Relaxed structures: AuSc on amorphous Al2O3

The learned potential PET-MAD made the oxide and the electrode by melting and quenching. DFT then relaxed the atoms toward forces of 0.1 eV/Å.

A periodic stack of oxide and electrode (Al58Au29O87Sc29), relaxed in r2SCAN:
203
Lattice="10.5 0 0 0 10.5 0 0 0 28.2979" pbc="T T T"
O 0.862 6.746 0.17
O 8.966 2.406 0.311
Al 1.622 3.033 0.319
O 6.482 6.665 0.424
O 8.919 8.344 0.399
Al 4.776 1.281 0.531
O 9.102 5.856 0.508
Al 8.404 10.09 0.487
O 3.366 2.418 0.566
O 1.007 1.33 1.117
O 0.294 4.002 1.065
Al 5.175 5.736 1.173
O 2.585 9.213 1.32
Al 7.587 7.632 1.366
O 3.55 6.335 1.454
Al 0.032 5.673 1.621
O 6.952 9.227 1.557
O 8.588 0.507 2.04
O 5.761 1.216 2.013
Al 9.115 2.211 2.064
O 7.812 3.314 2.611
O 5.818 4.987 2.601
Al 0.984 0.972 2.816
O 1.158 6.306 2.839
Al 6.873 10.393 2.842
O 7.455 6.95 3.01
Al 2.3 9.366 2.961
Al 2.867 6.458 3.06
Al 6.385 2.408 3.175
Al 7.683 5.073 3.181
O 9.459 5.408 3.217
O 0.527 9.782 3.291
O 10.416 2.248 3.373
O 2.614 0.581 3.495
O 2.905 8.028 3.906
O 3.325 5.066 3.995
O 7.156 1.127 4.15
O 5.138 3.007 4.19
O 6.027 9.28 4.161
Al 5.128 4.812 4.316
Al 0.168 6.094 4.325
Al 6.624 7.611 4.426
O 7.096 4.719 4.836
O 5.284 6.541 4.914
Al 0.181 2.952 5.041
Al 0.094 9.371 4.988
O 0.8 4.671 5.219
O 0.459 7.627 5.191
Al 2.583 0.805 5.292
O 1.682 2.243 5.539
Al 2.6 4.733 5.631
O 9.14 10.102 5.634
O 9.066 2.641 5.716
Al 2.403 8.11 5.687
O 1.721 9.788 5.732
O 4.292 0.879 5.824
Al 7.883 1.113 5.784
Al 5.339 9.887 5.765
Al 5 2.546 5.908
O 7.59 7.643 5.899
Al 7.789 3.816 6.185
O 4.117 4.036 6.23
O 2.805 6.446 6.269
O 4.192 8.612 6.293
O 6.674 2.467 6.468
Al 4.529 6.86 6.515
O 6.841 10.287 6.62
Al 8.209 9.151 6.949
O 8.182 5.01 7.412
Al 7.347 6.577 7.382
O 5.625 6.32 7.741
O 7.982 7.949 8.243
Au 10.464 2.297 8.688
Au 10.275 9.936 8.831
Sc 8.892 4.458 9.338
Au 2.32 5.324 9.475
Au 1.884 8.119 9.55
Sc 5.138 5.571 9.7
Sc 8.515 8.123 10.133
Sc 8.72 1.094 10.37
Sc 3.682 9.945 10.419
Au 6.591 2.989 10.515
Au 6.336 10.309 10.761
Sc 1.164 3.291 10.975
Au 10.409 6.098 11.075
Au 7.324 5.851 11.165
Au 3.909 3.665 11.462
Sc 0.636 9.368 11.636
Sc 2.685 6.567 11.834
Au 2.485 1.172 12.196
Sc 6.049 8.148 12.426
Au 8.557 9.531 12.607
Sc 5.238 1.424 12.712
Au 10.27 1.52 12.68
Sc 8.149 3.386 12.703
Au 3.583 9.232 13.107
Sc 5.617 5.058 13.334
Sc 8.872 6.74 13.276
Au 0.252 4.478 13.42
Au 0.966 7.688 13.848
Sc 2.778 3.457 14.027
Au 7.938 0.859 14.555
Sc 1.282 10.328 14.57
Au 6.552 7.22 15.076
Au 8.297 4.851 15.17
Sc 3.514 7.476 15.223
Au 3.571 1.102 15.332
Sc 9.949 2.569 15.393
Sc 5.706 9.829 15.419
Sc 6.247 2.787 15.534
Sc 8.925 8.857 15.577
Au 4.232 4.936 15.803
Sc 0.718 5.541 15.901
Au 1.061 8.176 16.715
Au 0.39 0.547 17.179
Sc 6.542 5.557 17.399
Au 9.124 6.571 17.398
Sc 8.109 0.908 17.452
Sc 3.455 3.064 17.557
Sc 2.989 9.96 17.553
Au 5.353 0.959 17.719
Au 8.348 3.517 17.743
Au 4.594 7.752 17.668
Au 0.767 3.499 17.819
Au 7.206 8.834 17.768
Sc 2.356 6.239 18.514
Sc 9.851 8.782 18.802
Au 4.721 5.112 19.36
Sc 6.205 2.852 19.452
Sc 9.534 5.024 19.555
O 1.914 6.834 20.412
O 9.82 8.004 20.759
Al 6.548 5.821 20.929
O 8.296 5.372 21.149
Al 3.45 6.194 21.22
O 6.163 2.141 21.299
O 6.806 7.613 21.353
Al 0.677 7.19 21.583
Al 8.411 8.297 21.831
O 8.059 9.974 21.994
Al 6.87 0.697 22.165
O 0.209 5.492 22.212
O 4.031 7.583 22.304
O 6.076 5.03 22.547
Al 5.616 8.3 22.508
O 5.422 10.108 22.703
Al 9.012 5.442 22.753
O 2.763 5.499 22.763
Al 5.883 3.192 22.867
O 1.282 7.979 23.012
O 4.323 2.253 23.324
O 9.069 7.257 23.274
O 7.192 1.922 23.412
Al 1.293 5.02 23.577
Al 2.856 7.138 23.713
Al 4.44 0.512 23.85
O 8.954 4.125 23.848
O 6.38 7.55 23.917
Al 5.841 5.683 24.296
O 2.702 0.724 24.403
O 1.445 3.419 24.384
Al 2.966 2.525 24.471
Al 8.327 2.653 24.519
Al 10.49 7.641 24.471
O 5.872 3.881 24.623
O 1.218 6.329 24.777
O 4.22 6.301 24.846
O 3.22 8.639 24.849
O 0.255 9.43 24.984
O 9.743 1.621 25.08
Al 1.972 9.837 25.216
O 5.351 0.694 25.359
Al 7.409 7.851 25.396
O 7.821 9.653 25.518
Al 5.617 2.477 25.702
Al 0.298 2.958 25.739
Al 9.397 10.417 25.698
O 6.895 6.107 25.793
O 3.83 2.953 25.92
Al 4.342 7.683 25.887
O 7.406 2.338 25.964
O 9.305 7.429 25.998
O 5.848 8.437 26.356
O 9.997 4.215 26.545
Al 6.194 10.158 26.568
O 1.192 2.162 27.048
O 2.003 10.027 27.01
Al 6.62 5.48 27.363
O 3.385 7.589 27.382
O 9.767 10.46 27.47
Al 3.961 3.567 27.566
Al 7.402 2.311 27.708
O 5.541 2.422 27.651
Al 9.791 7.153 27.689
O 7.197 0.473 27.811
Al 0.84 0.604 27.815
O 7.506 4.125 27.877
O 2.451 4.521 27.872
O 4.963 4.994 27.861
O 4.637 10.286 27.912
Al 9.292 4.138 28.106
Al 3.233 9.254 28.062
Al 2.524 6.253 28.204

A periodic stack of oxide and electrode (Al58Au29O87Sc29), relaxed in r2SCAN:
203
Lattice="10.5 0 0 0 10.5 0 0 0 26.8002" pbc="T T T"
O 9.65 0.94 0.097
O 6.948 2.592 0.304
O 2.108 1.813 0.374
O 6.56 7.641 0.447
O 1.944 9.859 0.721
Al 8.008 1.265 0.882
Al 1.871 7.965 0.874
Al 0.068 10.019 0.957
O 4.861 3.68 1.078
Al 6.622 4.35 1.071
O 3.768 7.981 1.087
O 10.416 3.265 1.166
Al 1.1 4.76 1.328
O 0.212 8.372 1.709
Al 2.167 0.838 1.819
O 1.859 6.435 1.81
O 10.076 5.457 2.096
O 6.15 5.745 2.22
Al 6.901 7.326 2.207
Al 9.354 3.882 2.389
O 0.559 0.551 2.518
O 8.322 0.841 2.512
Al 3.829 3.43 2.479
O 7.62 3.916 2.478
O 2.291 4.202 2.535
Al 10.211 7.069 2.777
Al 4.114 8.174 2.798
O 3.438 1.674 2.851
O 5.841 8.502 3.047
O 8.45 7.427 3.102
Al 9.688 1.126 3.54
Al 2.226 5.775 3.532
O 3.408 9.59 3.644
O 9.714 2.901 3.792
Al 6.473 4.675 3.779
O 4.716 4.05 3.9
O 3.706 6.798 3.882
O 0.872 6.83 4.153
Al 4.02 0.824 4.281
O 5.774 0.523 4.59
Al 6.067 9.289 4.653
O 6.492 6.265 4.763
O 8.946 5.414 4.861
Al 8.188 7.008 4.929
O 7.139 3.393 4.99
O 2.175 4.68 4.996
O 9.564 0.473 5.203
Al 8.895 3.74 5.153
Al 4.87 6.693 5.297
O 7.527 8.798 5.366
Al 3.091 9.163 5.433
Al 6.389 1.942 5.646
Al 3.741 3.95 5.575
O 4.747 8.461 5.606
O 3.018 0.415 5.696
O 4.628 2.339 5.827
O 9.608 7.82 5.824
Al 0.663 7.046 5.918
Al 9.041 9.473 6.014
O 10.078 3.097 6.305
Al 1.102 4.071 6.338
O 1.803 8.401 6.315
O 4.423 5.393 6.37
O 2.511 3.138 6.842
O 7.597 1.495 6.866
O 0.613 5.639 7.009
Al 9.516 1.474 7.061
Al 3.399 1.592 7.079
O 9.692 10.103 7.566
Sc 1.323 9.648 8.038
Sc 4.958 5.416 8.336
Au 6.467 7.679 8.624
Sc 7.151 1.834 8.891
Sc 10.393 5.565 9.006
Au 3.617 0.329 9.158
Au 7.548 4.77 9.263
Au 9.768 2.485 9.447
Au 4.908 3.076 9.539
Sc 9.025 9.594 9.627
Sc 2.187 2.701 9.695
Sc 3.939 8.182 9.915
Au 2.663 5.672 9.95
Au 0.908 7.982 9.999
Au 6.425 9.99 10.184
Sc 6.674 7.115 11.217
Au 0.594 4.17 11.399
Au 9.224 6.389 11.5
Sc 4.909 1.313 11.619
Sc 8.099 3.666 11.749
Sc 4.353 4.54 11.814
Sc 10.422 1.459 11.929
Sc 2.298 9.864 11.993
Au 9.942 9.15 12.227
Au 4.896 9.072 12.421
Au 2.466 2.108 12.651
Sc 1.218 6.941 12.667
Sc 7.484 10.419 12.809
Au 6.553 5.313 13.26
Au 2.369 4.792 13.679
Au 6.056 2.282 13.981
Au 9.912 4.857 13.968
Au 8.945 2.025 14.111
Sc 4.298 7.086 14.115
Sc 8.566 7.28 14.34
Sc 3.982 0.422 14.609
Sc 0.081 10.303 14.665
Au 2.109 8.567 14.818
Au 6.482 8.93 14.986
Sc 0.981 2.831 15.11
Sc 4.415 4.078 15.249
Sc 7.757 4.077 15.58
Au 6.184 6.217 15.928
Sc 1.213 6.14 16.017
Sc 7.244 0.766 16.112
Au 2.241 1.034 16.817
Au 9.449 9.011 16.772
Au 9.823 1.363 16.955
Au 9.033 6.212 16.952
Au 3.707 7.124 17.043
Au 4.678 9.779 17.22
Au 2.451 3.989 17.268
Sc 4.696 2.03 17.529
Sc 1.675 9.04 17.71
Sc 6.947 8.105 17.825
Au 7.312 3.034 18.006
Sc 10.127 3.929 18.063
Sc 5.347 5.139 18.329
Al 3.089 0.482 19.476
O 4.511 1.885 19.64
O 1.799 9.726 19.682
O 7.421 8.607 19.759
O 7.271 0.823 19.968
O 10.054 3.406 20.032
Al 8.62 2.189 20.137
O 4.573 4.503 20.189
O 9.715 0.752 20.282
O 2.146 1.85 20.391
Al 8.37 9.959 20.407
Al 5.648 0.874 20.578
Al 3.54 3.094 20.614
Al 7.142 7.024 20.574
O 4.389 10.092 20.561
Al 0.504 10.178 20.732
O 9.885 8.821 20.921
Al 0.947 3.021 20.985
O 5.292 7.192 21.044
O 2.162 4.289 21.249
O 7.007 5.242 21.341
Al 5.265 5.472 21.434
Al 4.421 8.639 21.523
O 8.229 2.555 21.961
O 5.919 1.428 22.197
O 8.065 10.028 22.237
O 7.806 7.478 22.273
O 3.838 2.879 22.448
Al 7.966 4.257 22.436
Al 9.164 8.575 22.493
O 0.856 10.496 22.5
O 2.993 8.58 22.609
O 0.489 2.752 22.699
Al 3.014 4.391 22.796
Al 7.558 1.092 23.012
O 4.501 5.346 23.025
O 5.375 9.061 22.981
O 9.375 4.984 23.235
Al 1.505 9.098 23.361
Al 6.729 8.12 23.53
Al 0.204 1.257 23.595
Al 4.92 1.962 23.596
O 0.027 8.15 23.627
Al 0.261 4.124 23.796
O 7.094 4.294 23.995
O 1.856 4.954 24.006
Al 3.941 9.451 24.04
O 3.798 0.731 24.202
O 9.084 0.808 24.152
O 6.409 1.072 24.498
Al 5.497 5.08 24.572
O 6.287 6.764 24.605
O 7.867 8.718 24.779
O 2.286 9.509 24.873
O 1.177 1.557 25.007
O 4.86 3.353 24.97
Al 8.519 4.722 25.073
O 9.92 3.584 25.28
Al 10.412 7.654 25.358
O 9.163 6.436 25.538
O 4.922 9.011 25.514
Al 2.407 5.622 25.627
Al 8.744 10.222 25.565
Al 2.639 0.69 25.733
Al 5.83 0.029 25.822
O 4.143 6.05 25.753
Al 7.527 7.062 25.87
O 1.48 7.129 26.037
O 10.017 9.137 26.189
O 7.257 5.169 26.407
Al 0.556 2.584 26.451
Al 5.219 2.576 26.536
O 1.673 4.363 26.531
Al 4.853 7.548 26.527
O 4.543 0.962 26.626
O 7.339 10.421 26.713

A periodic stack of oxide and electrode (Al58Au29O87Sc29), relaxed in r2SCAN:
203
Lattice="10.5 0 0 0 10.5 0 0 0 27.3711" pbc="T T T"
O 8.852 8.173 0.075
O 1.151 0.8 0.248
O 6.703 10.448 0.26
O 6.283 7.272 0.514
O 8.821 1.89 0.569
Al 7.061 5.725 0.641
Al 9.964 6.95 0.743
Al 7.177 8.752 0.684
Al 2.7 1.278 1.171
Al 4.038 5.992 1.248
Al 10.336 1.391 1.263
O 5.54 4.869 1.292
Al 2.44 8.586 1.447
Al 7.624 0.785 1.721
O 8.605 6.101 1.694
O 0.962 7.472 1.653
O 3.595 2.622 1.929
O 6.497 2.054 2.133
Al 5.295 3.263 2.21
O 3.738 7.57 2.196
O 2.701 10.236 2.159
O 2.765 5.123 2.263
O 7.357 9.439 2.344
O 9.345 0.581 2.541
O 0.997 1.981 2.52
Al 1.583 6.253 2.92
Al 2.935 3.423 3.404
O 0.109 5.501 3.45
Al 8.905 5.954 3.432
Al 10.453 1.118 3.8
O 4.705 3.964 3.759
Al 2.652 0.159 3.883
Al 7.255 8.76 3.95
Al 3.985 7.748 4.068
O 2.079 7.36 4.186
O 8.473 7.44 4.272
O 5.793 7.854 4.315
O 3.177 1.764 4.353
O 8.627 4.495 4.372
Al 10.482 4.042 4.639
O 1.83 4.101 4.638
O 3.644 9.449 4.63
O 1.031 10.474 4.607
O 9.958 2.314 4.91
Al 4.795 4.8 5.297
O 7.568 9.756 5.347
O 4.139 6.455 5.392
O 6.373 5.388 5.768
Al 1.444 7.493 5.814
Al 3.756 1.893 6.034
Al 7.966 4.731 5.994
O 10.433 8.438 6.039
Al 5.738 7.188 6.119
Al 8.832 7.666 6.069
O 5.019 0.714 6.299
O 3.807 3.65 6.251
Al 3.755 9.775 6.418
Al 0.876 10.032 6.413
O 0.263 3.913 6.495
Al 2.084 4.341 6.531
O 9.168 5.96 6.503
Al 6.433 10.126 6.618
O 2.546 0.723 6.849
Al 9.756 2.405 6.8
O 1.63 6.104 6.847
O 2.29 8.74 6.779
O 5.144 8.798 6.849
O 8.116 3.236 6.916
O 7.301 7.632 6.989
O 10.172 0.656 7.076
O 7.147 0.251 8.132
Sc 10.354 5.331 8.079
Au 5.008 5.545 8.609
Sc 2.677 7.148 8.597
Al 7.197 7.123 8.775
Sc 9.098 0.159 8.855
Sc 1.993 1.409 8.881
Sc 7.501 3.096 8.92
Au 2.344 4.209 9.114
Au 9.615 7.848 9.379
Sc 5.823 0.211 9.722
Au 10.25 2.86 9.658
Au 4.759 2.797 9.773
Au 1.289 9.382 9.791
Au 8.485 5.314 10.281
Au 5.17 7.923 10.318
Sc 5.966 5.215 11.177
Au 3.203 5.791 11.242
Au 3.031 0.698 11.323
Sc 0.466 6.054 11.253
Sc 7.808 8.421 11.432
Au 7.816 0.704 11.637
Sc 0.214 0.506 11.736
Sc 1.866 3.247 11.905
Sc 8.894 3.25 12.129
Sc 2.827 8.397 12.12
Au 5.276 9.903 12.354
Sc 5.022 2.242 12.515
Au 10.424 8.41 12.686
Au 5.823 7.165 13.236
Sc 8.583 6.169 13.499
Au 6.497 4.279 13.791
Au 0.49 4.824 13.88
Sc 3.514 5.478 13.953
Au 0.249 2.018 14.121
Sc 9.234 10.358 14.404
Sc 2.543 0.297 14.477
Au 6.897 1.448 14.47
Au 2.867 2.992 14.529
Au 3.496 8.218 14.892
Sc 5.943 9.445 14.916
Sc 0.822 7.503 15.104
Sc 8.607 3.315 15.362
Au 8.213 8.054 15.563
Sc 6.12 6.148 15.869
Sc 5.081 2.95 16.139
Au 9.564 5.607 16.334
Sc 1.522 4.368 16.653
Au 3.35 6.286 16.899
Au 4.844 0.23 17.024
Au 10.325 9.213 17.136
Sc 7.663 0.149 17.229
Sc 10.472 1.405 17.174
Au 2.604 1.712 17.179
Au 7.169 4.368 17.564
Au 5.678 8.148 17.671
Sc 2.676 8.956 17.772
Sc 8.306 7.19 18.182
O 8.801 1.517 18.382
Au 0.647 6.79 18.48
Sc 5.137 5.707 18.932
Al 8.766 9.521 19.729
Al 8.466 1.943 20.049
O 2.747 9.142 20.021
O 3.775 6.213 20.425
O 7.281 3.22 20.516
O 10.334 9.322 20.526
O 7.742 0.313 20.571
O 5.112 1.096 20.577
O 6.647 5.783 20.592
O 1.77 1.336 20.718
O 8.307 7.965 20.656
O 4.006 3.326 20.821
Al 10.12 7.369 20.781
Al 3.794 7.963 20.835
O 5.514 8.621 20.802
Al 1.387 10.019 20.766
O 9.736 2.654 20.94
Al 5.703 2.736 21.027
Al 3.472 1.585 21.052
Al 6.743 7.401 21.24
Al 6.127 10.272 21.169
Al 7.87 4.718 21.414
Al 0.802 2.658 21.546
Al 3.288 4.851 21.456
O 9.401 5.617 21.538
O 1.562 4.353 21.726
O 0.716 7.19 22.351
Al 0.347 5.463 22.549
O 1.475 9.791 22.501
O 3.493 7.762 22.584
O 3.497 1.123 22.787
O 5.853 2.635 22.762
O 4.232 5.13 22.92
O 5.957 10.331 22.908
O 6.391 7.333 22.996
O 7.332 4.709 23.128
O 0.891 2.126 23.228
Al 1.897 8.209 23.347
Al 1.998 0.578 23.604
Al 5.062 1.32 23.696
Al 4.665 6.763 23.666
Al 5.477 4.091 23.828
Al 7.232 6.191 24.118
O 0.219 4.823 24.183
Al 5.965 9.329 24.42
O 4.441 2.834 24.7
Al 0.68 3.083 24.746
O 2.391 9.477 24.693
O 5.704 5.611 24.818
O 2.203 6.928 24.8
O 8.741 6.637 24.95
O 4.735 8.093 24.921
O 7.465 8.986 25.137
O 5.229 0.291 25.163
O 1.844 1.365 25.266
Al 9.52 5.135 25.647
Al 8.981 8.427 25.642
O 10.416 9.385 25.607
O 9.671 3.254 25.695
Al 3.184 2.474 25.823
O 2.047 3.876 25.821
Al 3.206 8.085 25.791
Al 1.903 5.674 26.068
Al 1.375 10.177 26.142
O 6.661 2.413 26.261
Al 5.687 1.059 26.674
Al 8.208 2.959 26.688
O 8.053 4.781 26.838
O 0.216 5.928 26.794
O 3.886 1.465 27.124
O 3.23 6.389 27.059
O 2.497 9.026 27.128

A periodic stack of oxide and electrode (Al58Au29O87Sc29), relaxed in r2SCAN:
203
Lattice="10.5 0 0 0 10.5 0 0 0 26.5791" pbc="T T T"
O 8.254 3.257 0.097
Al 7.977 7.052 0.412
O 5.579 3.278 0.455
O 6.197 6.666 0.511
Al 5.326 5.127 0.61
O 8.481 0.603 0.669
O 3.988 8.469 0.94
O 4.769 0.701 1.004
O 3.569 5.191 0.969
Al 2.36 7.549 1.166
O 0.946 6.248 1.292
O 7.433 8.711 1.278
Al 3.112 10.11 1.306
Al 7.074 3.197 1.403
Al 0.991 2.02 1.54
Al 5.639 8.101 1.644
O 1.887 3.433 1.912
O 1.675 9.062 1.874
O 2.352 1.02 2.143
O 6.649 4.701 2.197
O 8.7 6.765 2.152
O 7.063 1.736 2.409
Al 2.431 5.042 2.45
Al 8.744 0.92 2.496
Al 5.566 0.8 2.587
O 10.184 1.964 2.669
Al 10.361 6.289 2.712
O 9.592 9.851 2.656
O 2.928 6.763 2.752
Al 8.555 8.462 2.795
O 5.528 9.567 2.793
Al 2.902 2.473 3.199
O 5.821 7.189 3.255
O 3.58 4.132 3.522
Al 0.738 9.275 3.501
O 4.484 1.692 3.648
Al 6.789 5.751 3.629
O 0.855 5.196 3.698
O 10.229 7.739 3.765
Al 3.332 7.339 4.33
O 8.659 1.39 4.417
O 7.801 8.528 4.424
Al 5.993 8.851 4.384
Al 10.492 1.627 4.498
O 1.691 2.327 4.535
O 2.187 8.688 4.466
O 8.15 5.987 4.888
O 0.354 10.409 4.893
O 6.063 0.075 5.029
O 5.953 4.889 5.003
Al 4.231 4.523 5.087
Al 9.216 7.46 5.282
O 4.486 8.375 5.278
Al 4.827 1.431 5.387
Al 1.292 5.281 5.427
O 3.032 5.871 5.384
Al 7.452 1.014 5.607
O 3.322 0.604 5.94
Al 3.039 9.38 5.859
O 3.919 3.06 6.054
O 0.182 6.445 6.097
Al 2.221 2.199 6.276
O 6.277 2.179 6.256
Al 7.344 5.03 6.265
O 0.091 1.806 6.433
O 9.758 8.608 6.573
Al 10.066 10.406 6.6
O 1.355 3.974 6.709
O 8.318 0.276 6.905
O 8.86 4.264 6.971
O 2.099 8.676 7.172
Al 0.599 7.668 7.355
Al 10.223 3.236 7.482
Sc 5.353 2.897 7.928
Au 6.124 5.412 8.504
Au 3.044 1.468 8.731
Sc 2.246 4.345 8.681
Sc 8.96 5.572 8.711
Sc 7.65 10.207 8.69
Au 5.12 8.859 8.849
Au 0.229 0.269 9.129
Sc 2.427 9.14 9.142
Au 1.086 6.603 9.601
Au 7.437 7.605 9.809
Au 10.454 3.769 10.141
Au 6.297 1.822 10.216
Au 4.242 3.91 10.461
Sc 4.424 6.698 10.551
Sc 9.918 8.621 10.566
Sc 8.985 1.593 10.822
Sc 1.912 1.959 11.091
Sc 7.017 4.37 11.254
Sc 5.377 10.022 11.268
Au 9.488 5.95 11.639
Au 2.062 8.137 11.81
Sc 2.033 5.194 12.124
Au 0.358 0.017 12.407
Sc 7.206 7.423 12.525
Au 8.138 9.906 12.509
Sc 4.582 2.504 12.834
Au 7.39 2.036 13.049
Au 5.001 5.244 13.101
Au 4.528 8.083 13.104
Sc 9.815 3.58 13.239
Sc 2.828 10.24 13.687
Sc 10.378 7.832 13.772
Au 1.8 2.435 13.897
Au 8.447 5.747 14.37
Sc 6.027 10.126 14.422
Sc 9.338 0.475 14.906
Au 0.772 5.266 15.039
Sc 6.825 3.695 15.074
Au 8.004 8.437 15.249
Sc 3.36 4.329 15.282
Sc 5.672 6.864 15.385
Au 4.813 1.845 15.526
Au 1.383 0.074 15.972
Au 3.99 8.994 15.977
Sc 1.895 7.401 16.44
Sc 0.729 2.769 16.532
Au 8.519 2.346 16.887
Sc 9.222 6.042 17.047
Au 10.095 8.714 16.955
Au 6.285 10.413 17.357
Au 6.658 5.324 17.49
Au 3.967 6.124 17.584
Sc 3.492 0.6 17.693
Au 3.174 3.401 17.858
Sc 5.89 2.62 18.132
Sc 5.94 7.998 18.589
Sc 8.737 0.004 18.704
O 9.627 6.088 19.096
Al 10.137 7.826 19.306
O 2.981 0.326 19.655
O 0.103 0.532 19.714
O 8.226 1.593 20.137
O 1.21 8.289 20.144
O 8.836 8.793 20.16
Al 1.473 10.056 20.154
Al 3.996 1.766 20.252
O 5.622 3.021 20.388
Al 9.766 4.952 20.444
O 0.189 3.34 20.561
O 6.189 7.905 20.613
Al 9.886 1.763 20.697
O 1.238 5.724 20.77
Al 7.237 2.725 21.041
O 3.193 3.233 20.951
O 8.175 4.183 21.09
Al 1.718 4.087 21.179
Al 2.312 7.15 21.175
Al 4.647 4.326 21.393
O 3.736 5.909 21.36
O 3.702 8.36 21.408
Al 7.668 8.481 21.434
Al 5.059 7.094 21.804
O 4.394 0.923 21.939
O 6.046 5.445 21.934
O 9.557 5.892 21.914
O 1.772 10.389 21.905
Al 3.482 9.903 22.195
O 9.703 1.034 22.369
Al 7.848 5.538 22.383
O 6.96 1.938 22.639
O 7.799 7.305 22.734
O 7.307 9.655 22.755
O 1.368 4.38 22.879
Al 0.49 5.975 22.875
O 1.562 7.396 22.945
Al 0.723 0.554 23.143
O 4.833 3.656 23.093
Al 8.094 0.668 23.168
Al 5.234 1.949 23.167
O 5.435 7.139 23.643
Al 5.588 5.231 23.884
O 3.492 9.318 23.884
O 1.443 1.949 23.971
O 7.397 4.938 24.111
Al 6.937 8.194 24.093
Al 0.756 3.617 24.322
O 10.232 5.615 24.416
Al 1.888 8.484 24.385
O 0.927 9.993 24.5
O 9.619 3.082 24.689
O 5.002 1.208 24.763
O 8.381 0.562 24.874
Al 4.479 9.984 25.196
Al 8.732 4.544 25.262
O 4.662 4.984 25.38
O 6.103 9.38 25.358
Al 1.808 1.1 25.496
O 8.179 8.144 25.491
O 1.472 4.552 25.695
O 1.696 7.467 25.852
Al 9.132 1.791 26.001
O 3.055 2.529 26.027
Al 3.133 4.308 26.075
Al 0.464 6.056 26.058
O 2.952 10.398 26.107
Al 7.752 9.796 26.212
Al 4.662 1.958 26.365
O 0.43 1.584 26.52
O 9.139 5.782 26.493
